Relaxed structures from a DFT study of these cases:
- bis(ethylcyclopentadienyl)ruthenium adsorbed on a full inhibitor layer of butanethiol (bound by BuSH → C4H9S* + ½ H2; 6.1 per nm²) on bare Cu(111)
- the reaction Ru(EtCp)2 → C14H17Ru* + H* (by C-H scission; Ru(EtCp)2 = bis(ethylcyclopentadienyl)ruthenium) at a full inhibitor layer of butanethiol (bound by BuSH → C4H9S* + ½ H2; 6.1 per nm²) on bare Cu(111)
- the reaction [C4H9S]* + Ru(EtCp)2 → EtCp* + [C4H9S]Ru(EtCp) (Ru(EtCp)2 = bis(ethylcyclopentadienyl)ruthenium) at a full inhibitor layer of butanethiol (bound by BuSH → C4H9S* + ½ H2; 6.1 per nm²) on bare Cu(111)
- the reaction Ru(EtCp)2 → Ru(EtCp)* + EtCp* (Ru(EtCp)2 = bis(ethylcyclopentadienyl)ruthenium) at a full inhibitor layer of butanethiol (bound by BuSH → C4H9S* + ½ H2; 6.1 per nm²) on bare Cu(111)
- bis(ethylcyclopentadienyl)ruthenium adsorbed on a full inhibitor layer of butanethiol (bound by BuSH → C4H9S* + ½ H2; 6.1 per nm²), less one molecule per cell, on bare Cu(111)
- the reaction Ru(EtCp)2 → C14H17Ru* + H* (by C-H scission; Ru(EtCp)2 = bis(ethylcyclopentadienyl)ruthenium) at a full inhibitor layer of butanethiol (bound by BuSH → C4H9S* + ½ H2; 6.1 per nm²), less one molecule per cell, on bare Cu(111)
- the reaction [C4H9S]* + Ru(EtCp)2 → EtCp* + [C4H9S]Ru(EtCp) (Ru(EtCp)2 = bis(ethylcyclopentadienyl)ruthenium) at a full inhibitor layer of butanethiol (bound by BuSH → C4H9S* + ½ H2; 6.1 per nm²), less one molecule per cell, on bare Cu(111)

They can include metastable forms and reference structures, such as a clean host or a free molecule. Learned potentials proposed many of the starting structures, and made any amorphous part.

A slab (C46Cu108H90RuS8), relaxed in r2SCAN+rVV10 with the first 54 atoms held:
253
Lattice="13.0813 0 0 -6.5407 11.3288 0 0 0 32.5" pbc="T T F"
Cu 2.907 0 6
Cu 7.267 0 6
Cu 11.628 0 6
Cu 0.727 1.259 6
Cu 5.087 1.259 6
Cu 9.448 1.259 6
Cu -1.454 2.518 6
Cu 2.907 2.518 6
Cu 7.267 2.518 6
Cu 0.727 3.776 6
Cu 5.087 3.776 6
Cu 9.448 3.776 6
Cu -1.454 5.035 6
Cu 2.907 5.035 6
Cu 7.267 5.035 6
Cu -3.634 6.294 6
Cu 0.727 6.294 6
Cu 5.087 6.294 6
Cu -1.454 7.553 6
Cu 2.907 7.553 6
Cu 7.267 7.553 6
Cu -3.634 8.811 6
Cu 0.727 8.811 6
Cu 5.087 8.811 6
Cu -5.814 10.07 6
Cu -1.453 10.07 6
Cu 2.907 10.07 6
Cu 1.454 0 8.056
Cu 5.814 0 8.056
Cu 10.174 0 8.056
Cu -0.727 1.259 8.056
Cu 3.634 1.259 8.056
Cu 7.994 1.259 8.056
Cu 1.454 2.518 8.056
Cu 5.814 2.518 8.056
Cu 10.174 2.518 8.056
Cu -0.727 3.776 8.056
Cu 3.634 3.776 8.056
Cu 7.994 3.776 8.056
Cu -2.907 5.035 8.056
Cu 1.454 5.035 8.056
Cu 5.814 5.035 8.056
Cu -0.727 6.294 8.056
Cu 3.634 6.294 8.056
Cu 7.994 6.294 8.056
Cu -2.907 7.553 8.056
Cu 1.454 7.553 8.056
Cu 5.814 7.553 8.056
Cu -5.087 8.811 8.056
Cu -0.727 8.811 8.056
Cu 3.634 8.811 8.056
Cu -2.907 10.07 8.056
Cu 1.454 10.07 8.056
Cu 5.814 10.07 8.056
Cu 6.528 1.244 10.13
Cu 10.894 1.249 10.124
Cu 2.18 1.254 10.126
Cu 0.007 2.528 10.09
Cu 4.361 2.52 10.095
Cu 8.71 2.514 10.081
Cu 2.181 3.771 10.138
Cu 6.528 3.756 10.099
Cu 10.896 3.764 10.087
Cu -0.016 5.022 10.084
Cu 8.696 5.024 10.124
Cu -2.186 6.287 10.088
Cu 2.183 6.272 10.142
Cu 6.523 6.289 10.095
Cu 0.003 7.527 10.085
Cu 4.36 7.529 10.099
Cu 8.712 7.534 10.085
Cu -2.191 8.801 10.127
Cu 2.177 8.794 10.129
Cu 6.528 8.804 10.128
Cu -4.362 10.074 10.091
Cu 0.002 10.06 10.098
Cu 4.365 10.074 10.097
Cu -2.175 11.306 10.096
Cu 2.18 11.303 10.088
Cu 6.544 11.319 10.097
Cu 4.322 5.023 10.178
Cu 0.762 1.298 12.13
Cu 5.095 1.255 12.138
Cu 9.463 1.251 12.121
Cu -1.439 2.545 12.114
Cu 7.281 2.547 12.143
Cu 9.46 3.714 12.119
Cu 7.268 5.022 12.14
Cu -3.624 6.333 12.123
Cu -1.452 7.51 12.119
Cu 7.267 7.486 12.133
Cu -3.632 8.807 12.131
Cu 0.751 8.765 12.139
Cu 5.09 8.802 12.138
Cu -5.805 10.123 12.137
Cu 2.922 10.116 12.13
Cu -3.617 11.276 12.142
Cu 0.739 11.262 12.143
Cu 2.921 2.571 12.15
Cu 5.102 3.723 12.169
Cu 0.74 3.805 12.181
Cu -1.449 5.026 12.161
Cu 0.723 6.272 12.154
Cu 5.087 6.322 12.164
Cu 2.902 7.463 12.164
Cu -1.44 10.107 12.155
Cu 5.104 11.289 12.165
Cu 2.86 5.027 12.432
H -0.058 5.06 13.062
S -0.68 1.226 13.906
S 3.596 1.215 13.919
S 7.988 1.247 13.902
S 5.795 5.004 13.946
S 10.062 5.013 13.883
S -0.742 8.811 13.892
S 3.549 8.809 13.887
S 7.929 8.766 13.884
C 2.312 4.619 14.378
H 1.623 3.767 14.458
H 3.297 4.238 14.67
H 5.489 0.347 15.134
H 9.858 0.426 15.177
H 5.41 2.113 15.206
H 9.795 2.195 15.182
H 7.557 3.907 15.156
H -1.235 4.095 15.223
H 7.755 5.663 15.173
H -1.227 5.876 15.233
H 0.808 5.961 15.205
H -3.302 7.875 15.151
H 5.434 9.525 15.196
H -5.674 11.199 15.15
C 0.412 0.845 15.347
C 4.825 1.196 15.308
C 9.198 1.287 15.305
C 7.035 4.855 15.311
C -1.858 4.989 15.324
H 2.448 6.606 15.263
H 5.197 7.774 15.289
H 1.093 8.254 15.345
C -4.012 8.684 15.336
C 4.687 8.741 15.34
H -3.459 9.628 15.344
H 0.817 9.999 15.275
H 1.208 1.593 15.356
C 1.853 5.698 15.386
C 0.328 9.027 15.383
H 9.681 4.175 16.55
H 11.86 0.158 16.562
C -0.389 0.865 16.631
C 8.447 1.256 16.621
H 7.722 2.077 16.643
C -2.685 5.001 16.591
H -3.286 5.917 16.597
H 7.765 7.504 16.568
H -1.089 7.996 16.616
C -4.819 8.48 16.603
C -0.523 8.935 16.631
C 3.91 8.919 16.629
H 7.457 9.219 16.635
H -1.27 9.738 16.619
H 3.365 9.871 16.6
H 3.55 0.188 16.717
H 7.855 0.336 16.672
C 4.124 1.121 16.652
H 3.405 1.94 16.724
H 5.573 4.154 16.721
C 6.339 4.932 16.654
H 5.809 5.887 16.709
H 3.145 8.141 16.722
H -0.85 1.852 16.758
C 2.085 5.118 16.76
H 0.529 3.536 16.935
C 1.454 3.958 17.297
H 3.97 6.123 17.359
C 3.278 5.314 17.518
H 5.876 0.41 17.661
H 1.434 1.073 17.722
H 7.906 3.927 17.729
H 8.036 5.661 17.718
C 0.488 0.545 17.837
H 10.069 0.508 17.817
C 5.124 1.191 17.807
C 9.356 1.337 17.843
H 5.67 2.139 17.75
H 9.961 2.25 17.792
C 7.319 4.844 17.817
H -3.162 7.848 17.817
H 5.561 9.686 17.77
H -5.79 10.813 17.825
H -1.324 3.972 17.904
C -1.876 4.917 17.878
H -1.106 5.696 17.888
H 5.388 7.953 17.867
C -3.966 8.591 17.862
C 4.818 8.89 17.853
C 0.292 9.002 17.919
H -3.465 9.565 17.869
H 1.008 9.831 17.862
H 0.886 8.086 18.021
C 2.315 3.367 18.27
C 3.466 4.205 18.396
H 2.127 2.466 18.827
H -1.175 10.121 19.035
H 4.302 4.04 19.051
C -2.753 5.014 19.121
Ru 1.757 5.209 19.133
H -3.317 5.95 19.139
C -4.76 8.415 19.15
C 4.037 9.034 19.147
C -0.619 9.192 19.123
H 3.796 0.22 19.239
H 7.998 0.38 19.241
C -0.16 0.905 19.166
C 4.515 1.044 19.2
C 8.581 1.301 19.154
H -0.387 1.975 19.208
H 7.88 2.136 19.224
H 9.605 4.197 19.156
C 6.694 4.906 19.204
H 7.805 7.452 19.169
H -1.358 8.391 19.182
H 3.443 9.953 19.151
H 11.984 0.361 19.312
H 5.954 5.708 19.279
H 3.351 8.193 19.255
H 7.561 9.192 19.258
H 3.995 1.944 19.517
H 6.198 3.968 19.462
H 5.29 0.839 19.943
H 0.495 0.67 20.009
H 9.252 1.355 20.015
H -2.168 4.969 20.037
H 7.456 5.084 19.966
H -0.7 6.687 19.956
H -4.109 8.462 20.026
H 4.696 9.058 20.019
H -0.074 9.218 20.068
C 0.196 6.231 20.334
H 1.652 7.926 20.366
C 1.444 6.885 20.552
H -0.425 4.106 20.714
C 0.335 4.87 20.737
H 4.264 6.894 20.89
C 2.371 5.94 21.089
C 1.673 4.693 21.205
H 4.332 5.265 21.53
H 2.099 3.773 21.581
C 3.763 6.199 21.566
C 3.78 6.762 22.989
H 3.236 7.707 23.036
H 4.801 6.938 23.33
H 3.303 6.07 23.686

A slab (C46Cu108H90RuS8), relaxed in r2SCAN+rVV10 with the first 54 atoms held:
253
Lattice="13.0813 0 0 -6.5407 11.3288 0 0 0 32.5" pbc="T T F"
Cu 2.907 0 6
Cu 7.267 0 6
Cu 11.628 0 6
Cu 0.727 1.259 6
Cu 5.087 1.259 6
Cu 9.448 1.259 6
Cu -1.454 2.518 6
Cu 2.907 2.518 6
Cu 7.267 2.518 6
Cu 0.727 3.776 6
Cu 5.087 3.776 6
Cu 9.448 3.776 6
Cu -1.454 5.035 6
Cu 2.907 5.035 6
Cu 7.267 5.035 6
Cu -3.634 6.294 6
Cu 0.727 6.294 6
Cu 5.087 6.294 6
Cu -1.454 7.553 6
Cu 2.907 7.553 6
Cu 7.267 7.553 6
Cu -3.634 8.811 6
Cu 0.727 8.811 6
Cu 5.087 8.811 6
Cu -5.814 10.07 6
Cu -1.453 10.07 6
Cu 2.907 10.07 6
Cu 1.454 0 8.056
Cu 5.814 0 8.056
Cu 10.174 0 8.056
Cu -0.727 1.259 8.056
Cu 3.634 1.259 8.056
Cu 7.994 1.259 8.056
Cu 1.454 2.518 8.056
Cu 5.814 2.518 8.056
Cu 10.174 2.518 8.056
Cu -0.727 3.776 8.056
Cu 3.634 3.776 8.056
Cu 7.994 3.776 8.056
Cu -2.907 5.035 8.056
Cu 1.454 5.035 8.056
Cu 5.814 5.035 8.056
Cu -0.727 6.294 8.056
Cu 3.634 6.294 8.056
Cu 7.994 6.294 8.056
Cu -2.907 7.553 8.056
Cu 1.454 7.553 8.056
Cu 5.814 7.553 8.056
Cu -5.087 8.811 8.056
Cu -0.727 8.811 8.056
Cu 3.634 8.811 8.056
Cu -2.907 10.07 8.056
Cu 1.454 10.07 8.056
Cu 5.814 10.07 8.056
Cu 6.528 1.248 10.13
Cu 10.891 1.243 10.131
Cu 2.181 1.252 10.135
Cu 0.005 2.514 10.088
Cu 4.367 2.529 10.115
Cu 8.714 2.518 10.09
Cu 2.176 3.772 10.133
Cu 6.53 3.759 10.107
Cu 10.909 3.752 10.09
Cu -0.017 5.019 10.077
Cu 4.321 5.015 10.139
Cu 8.723 5.021 10.103
Cu -2.177 6.289 10.096
Cu 2.178 6.267 10.144
Cu 6.526 6.287 10.108
Cu 0.003 7.525 10.085
Cu 4.348 7.533 10.081
Cu 8.713 7.524 10.104
Cu -2.19 8.799 10.126
Cu 2.169 8.795 10.13
Cu 6.531 8.796 10.128
Cu -4.357 10.073 10.097
Cu -0.001 10.059 10.091
Cu 4.363 10.068 10.094
Cu -2.178 11.316 10.102
Cu 2.181 11.305 10.087
Cu 6.543 11.316 10.092
Cu 9.454 1.243 12.133
Cu 0.755 1.283 12.146
Cu -1.436 2.519 12.133
Cu 7.284 2.549 12.143
Cu 9.501 3.704 12.132
Cu 7.367 5.006 12.1
Cu -3.587 6.317 12.146
Cu 5.02 6.306 12.102
Cu -1.445 7.505 12.139
Cu -3.622 8.796 12.137
Cu 0.729 8.761 12.141
Cu 5.076 8.776 12.13
Cu -5.82 10.11 12.119
Cu -1.446 10.109 12.135
Cu 2.911 10.109 12.129
Cu 0.728 11.245 12.127
Cu 5.097 1.292 12.157
Cu 2.91 2.578 12.152
Cu 0.714 3.778 12.161
Cu 5.114 3.804 12.211
Cu -1.454 5.011 12.162
Cu 0.703 6.253 12.154
Cu 2.866 7.466 12.166
Cu 7.252 7.473 12.172
Cu -3.627 11.272 12.165
Cu 5.098 11.263 12.157
Cu 2.824 5.004 12.395
H -0.025 5.024 13.075
S 3.647 1.141 13.933
S 7.928 1.196 13.886
S 12.356 1.212 13.915
S 6.079 5.159 13.881
S -0.775 8.751 13.912
S 3.551 8.825 13.885
S 7.99 8.77 13.882
S 9.917 4.978 13.962
C 2.863 4.897 14.426
H 3.562 4.064 14.548
H 3.428 5.82 14.598
H -1.142 4.099 14.977
H -1.122 11.223 15.01
H 9.853 0.474 15.145
H 7.204 3.461 15.128
H -1.229 5.87 15.099
H 5.543 9.487 15.088
C -1.794 4.942 15.213
H 0.938 7.683 15.238
H 0.924 0.086 15.257
C 4.76 0.699 15.342
C 9.07 1.209 15.343
H 9.531 2.201 15.345
H -3.806 7.31 15.27
C 4.718 8.809 15.317
H -3.172 8.961 15.312
C 0.377 1.023 15.391
H 1.1 1.84 15.355
H 1.206 3.855 15.408
C 6.456 4.207 15.411
H 5.115 7.79 15.367
C -4.083 8.364 15.375
C 0.335 8.582 15.387
H 1.01 9.441 15.364
H 5.371 1.587 15.508
C 1.789 4.773 15.519
H 1.08 5.605 15.484
H 5.53 3.702 15.698
H 7.791 5.693 16.198
C 6.942 5.093 16.541
H 3.705 10.253 16.534
H -2.88 10.617 16.545
C 3.972 0.335 16.589
H 3.041 0.906 16.62
C 8.3 0.929 16.621
H 11.958 1.912 16.644
H 10.062 3.883 16.584
C -2.432 4.807 16.576
H -1.201 7.698 16.606
H 7.295 8.028 16.631
C -4.876 8.634 16.639
H 3.034 8.657 16.631
C 3.982 9.197 16.583
H -5.203 9.681 16.648
H 1.36 11.237 16.592
H 11.971 0.162 16.659
C -0.458 1.04 16.657
H 7.432 1.592 16.671
H -3.155 5.618 16.712
C -0.497 8.537 16.654
H -1.11 9.442 16.7
C 2.561 4.777 16.812
H 6.145 5.786 16.825
H 3.021 2.631 17.15
H 2.844 6.947 17.169
C 3.217 3.658 17.405
C 3.122 5.938 17.418
H 8.314 3.763 17.502
H -0.794 3.942 17.697
C 7.353 4.226 17.732
H 5.249 7.921 17.74
H 5.2 1.613 17.785
H 6.646 3.397 17.822
C -1.481 4.793 17.765
H -0.842 5.683 17.754
C 4.811 8.919 17.833
H 1.131 0.263 17.889
H 9.985 0.417 17.87
C 4.784 0.603 17.855
C 0.385 1.065 17.929
C 9.144 1.115 17.878
H 9.597 2.112 17.864
H -3.753 7.297 17.893
H 0.873 7.473 17.94
C -4.076 8.344 17.904
C 0.342 8.431 17.924
H -3.154 8.934 17.898
H 1.112 9.212 17.917
H 5.66 9.608 17.866
H -0.89 11.263 17.884
H 0.946 2.006 17.975
C 4.225 4.122 18.307
C 4.166 5.552 18.311
H 4.88 3.51 18.906
H 4.773 6.219 18.902
H 10.104 3.878 19.037
C -2.301 4.735 19.05
H 8.043 5.861 18.978
C 3.972 0.48 19.136
Ru 2.376 4.758 19.128
C 7.443 4.955 19.064
H -2.921 5.628 19.143
H 3.213 8.252 19.139
C 4.009 9.002 19.125
C -0.458 0.911 19.189
C 8.339 0.934 19.158
H 3.164 1.217 19.151
H 7.523 1.659 19.213
H 11.844 1.678 19.235
H -1.284 7.799 19.217
H 7.309 8.032 19.222
C -4.86 8.631 19.178
C -0.499 8.561 19.188
H -0.992 9.534 19.239
H -5.158 9.682 19.228
H 3.541 9.982 19.246
H -3.02 10.818 19.233
H 1.353 11.265 19.206
H 5.581 11.271 19.217
H 6.46 5.248 19.428
H 7.905 4.329 19.83
H -0.106 3.371 19.939
H 4.595 0.648 20.019
H 8.964 1.063 20.045
H -1.701 4.663 19.952
H -0.124 6.076 20.007
H 4.645 8.831 19.998
H 0.151 0.996 20.091
H -4.27 8.409 20.07
H 0.111 8.45 20.087
C 0.676 4.007 20.315
C 0.666 5.432 20.35
C 1.907 3.559 20.875
C 1.893 5.865 20.931
H 2.218 2.531 20.996
H 2.193 6.89 21.099
C 2.677 4.708 21.254
H 4.582 3.836 21.605
H 4.568 5.59 21.656
C 4.002 4.699 21.946
C 3.851 4.653 23.467
H 3.305 3.76 23.774
H 3.297 5.521 23.828
H 4.825 4.643 23.96

A slab (C32Cu108H72S8), relaxed in r2SCAN+rVV10 with the first 54 atoms held:
220
Lattice="13.0813 0 0 -6.5407 11.3288 0 0 0 27.5" pbc="T T F"
Cu 2.907 0 6
Cu 7.267 0 6
Cu 11.628 0 6
Cu 0.727 1.259 6
Cu 5.087 1.259 6
Cu 9.448 1.259 6
Cu -1.454 2.518 6
Cu 2.907 2.518 6
Cu 7.267 2.518 6
Cu 0.727 3.776 6
Cu 5.087 3.776 6
Cu 9.448 3.776 6
Cu -1.454 5.035 6
Cu 2.907 5.035 6
Cu 7.267 5.035 6
Cu -3.634 6.294 6
Cu 0.727 6.294 6
Cu 5.087 6.294 6
Cu -1.454 7.553 6
Cu 2.907 7.553 6
Cu 7.267 7.553 6
Cu -3.634 8.811 6
Cu 0.727 8.811 6
Cu 5.087 8.811 6
Cu -5.814 10.07 6
Cu -1.453 10.07 6
Cu 2.907 10.07 6
Cu 1.454 0 8.055
Cu 5.814 0 8.055
Cu 10.174 0 8.055
Cu -0.727 1.259 8.055
Cu 3.634 1.259 8.055
Cu 7.994 1.259 8.055
Cu 1.454 2.518 8.055
Cu 5.814 2.518 8.055
Cu 10.174 2.518 8.055
Cu -0.727 3.776 8.055
Cu 3.634 3.776 8.055
Cu 7.994 3.776 8.055
Cu -2.907 5.035 8.055
Cu 1.454 5.035 8.055
Cu 5.814 5.035 8.055
Cu -0.727 6.294 8.055
Cu 3.634 6.294 8.055
Cu 7.994 6.294 8.055
Cu -2.907 7.553 8.055
Cu 1.454 7.553 8.055
Cu 5.814 7.553 8.055
Cu -5.087 8.811 8.055
Cu -0.727 8.811 8.055
Cu 3.634 8.811 8.055
Cu -2.907 10.07 8.055
Cu 1.454 10.07 8.055
Cu 5.814 10.07 8.055
Cu 2.173 1.242 10.139
Cu 6.532 1.247 10.131
Cu 10.892 1.248 10.134
Cu -0.007 2.503 10.074
Cu 4.361 2.518 10.111
Cu 8.719 2.527 10.107
Cu 2.181 3.748 10.091
Cu 10.89 3.747 10.1
Cu 6.533 3.757 10.118
Cu -0.027 5.022 10.079
Cu 4.356 5.019 10.094
Cu 8.698 5.022 10.136
Cu -2.194 6.295 10.099
Cu 2.182 6.299 10.096
Cu 6.534 6.288 10.112
Cu -0.008 7.541 10.075
Cu 4.348 7.546 10.083
Cu 8.719 7.517 10.112
Cu -2.192 8.798 10.132
Cu 2.167 8.807 10.142
Cu 6.534 8.8 10.132
Cu -4.356 10.064 10.097
Cu 0.001 10.063 10.098
Cu 4.362 10.072 10.095
Cu -2.179 11.31 10.097
Cu 2.184 11.315 10.093
Cu 6.547 11.311 10.101
Cu 5.099 1.263 12.142
Cu 9.469 1.264 12.14
Cu 0.735 3.798 12.102
Cu -1.424 5.018 12.102
Cu 2.875 5.022 12.109
Cu 0.729 6.24 12.098
Cu 5.029 6.32 12.093
Cu -1.432 7.463 12.15
Cu -3.621 8.779 12.142
Cu 5.09 8.789 12.134
Cu -5.806 10.114 12.143
Cu -1.444 10.095 12.138
Cu 2.914 10.105 12.143
Cu 0.735 11.245 12.138
Cu 5.101 11.269 12.146
Cu 0.733 1.286 12.153
Cu -1.424 2.571 12.151
Cu 2.877 2.589 12.167
Cu 7.276 2.552 12.151
Cu 5.062 3.76 12.193
Cu 9.487 3.752 12.19
Cu 7.279 5.017 12.172
Cu -3.595 6.285 12.196
Cu 2.861 7.461 12.187
Cu 7.262 7.474 12.163
Cu 0.72 8.76 12.152
Cu -3.629 11.268 12.155
S 3.633 1.187 13.9
S 7.959 1.188 13.89
S 12.278 1.254 13.914
S 5.824 5.023 13.923
S -0.82 8.73 13.919
S 3.604 8.787 13.895
S 7.953 8.805 13.894
S 9.669 5.007 14.077
H -1.292 4.09 14.826
H -1.287 5.866 14.876
C -1.875 4.972 15.107
H 9.797 0.303 15.175
H 1.063 0.47 15.223
H 7.097 3.459 15.216
H 0.865 7.546 15.18
H 5.357 7.804 15.215
H -3.27 9.534 15.236
H -1.449 11.15 15.233
H 5.56 1.518 15.296
H 0.904 2.229 15.306
H -3.484 7.776 15.297
C 0.354 8.5 15.334
C 4.748 8.702 15.347
H 1.099 9.295 15.261
H 5.402 9.575 15.277
C 4.711 0.838 15.362
C 9.085 1.111 15.358
C 0.352 1.287 15.362
H 9.632 2.058 15.361
C -4.005 8.736 15.362
C 6.308 4.165 15.484
H 5.424 3.613 15.813
H 7.608 5.728 16.147
C 6.767 5.148 16.542
C 8.291 0.906 16.633
C 3.927 1.016 16.647
H 3.417 1.988 16.634
C -2.272 4.927 16.572
H 3.297 7.8 16.646
C -0.409 8.548 16.644
C 3.952 8.678 16.638
H -5.346 9.823 16.639
H 1.226 11.272 16.593
H 12.113 0.195 16.651
H 3.136 0.26 16.697
C -0.437 1.155 16.65
H 7.512 1.671 16.704
H 11.867 1.927 16.685
H 10.161 4.058 16.74
H -1.169 7.758 16.658
H 7.544 8.082 16.716
C -4.788 8.878 16.652
H -0.959 9.493 16.703
H 3.293 9.554 16.671
H -2.883 5.807 16.811
H 5.958 5.855 16.76
H -0.474 3.979 17.276
H -0.434 5.726 17.365
C -1.082 4.857 17.522
H 8.008 3.746 17.596
H 9.948 0.202 17.821
H 1.23 0.495 17.836
H 5.576 1.713 17.827
C 7.184 4.431 17.823
H 1.048 7.471 17.813
H 5.495 7.786 17.844
H 1.262 9.204 17.828
H 5.52 9.532 17.842
H -3.104 9.596 17.792
C 4.815 0.928 17.884
C 9.17 0.97 17.879
C 0.444 1.254 17.891
H 9.701 1.929 17.892
H 0.963 2.22 17.891
H -3.36 7.873 17.911
C 0.5 8.419 17.863
C 4.847 8.668 17.874
C -3.887 8.834 17.884
H -1.174 11.311 17.875
H 6.354 3.808 18.179
H 8.426 6.032 18.586
C 7.606 5.393 18.923
C -1.527 4.793 18.977
H -2.175 3.929 19.148
H 12.245 0.114 19.223
C 8.374 0.811 19.168
C -0.341 1.088 19.185
C 4.037 1.063 19.185
H 3.5 2.014 19.221
H -2.103 5.682 19.249
H 6.776 6.042 19.214
H -1.021 7.714 19.239
H 3.405 7.801 19.244
C -0.27 8.505 19.174
C 4.056 8.677 19.175
C -4.654 9.039 19.183
H 3.421 9.564 19.245
H -5.15 10.013 19.197
H 1.287 11.193 19.18
H 3.298 0.264 19.288
H 7.64 1.614 19.274
H 11.967 1.853 19.276
H 7.653 8.279 19.306
H -0.794 9.461 19.26
H -0.68 4.719 19.661
H 7.945 4.862 19.816
H 9.026 0.833 20.044
H 0.394 8.409 20.036
H 4.718 8.672 20.044
H 4.7 1.018 20.052
H 0.31 1.165 20.059
H -3.993 8.988 20.051
